Relaxed crystal structures

Sn5W8O22 (P63/m), relaxed in r2SCAN:
{"group": "P6_3/m", "cell": {"a": 7.735, "c": 18.634}, "sites": [["Sn", "4f", "1/3", "2/3", 0.0681], ["Sn", "6h", 0.1153, 0.3109, 0.25], ["W", "4f", "1/3", "2/3", 0.6702], ["W", "12i", 0.0561, 0.2225, 0.5599], ["O", "2a", 0, 0, 0.25], ["O", "6h", 0.4656, 0.1657, 0.25], ["O", "12i", 0.0563, 0.2334, 0.1224], ["O", "12i", 0.1219, 0.465, 0.6246], ["O", "12i", 0.1336, 0.72, 0.0029]]}

BaY2O4 (Pnma), relaxed in r2SCAN:
{"group": "Pnma", "cell": {"a": 10.412, "b": 3.455, "c": 12.127}, "sites": [["Ba", "4c", 0.2468, 0.25, 0.1491], ["Y", "4c", 0.0735, 0.25, 0.3889], ["Y", "4c", 0.078, 0.25, 0.8911], ["O", "4c", 0.0709, 0.25, 0.5742], ["O", "4c", 0.2906, 0.25, 0.8405], ["O", "4c", 0.384, 0.25, 0.5183], ["O", "4c", 0.4813, 0.25, 0.283]]}
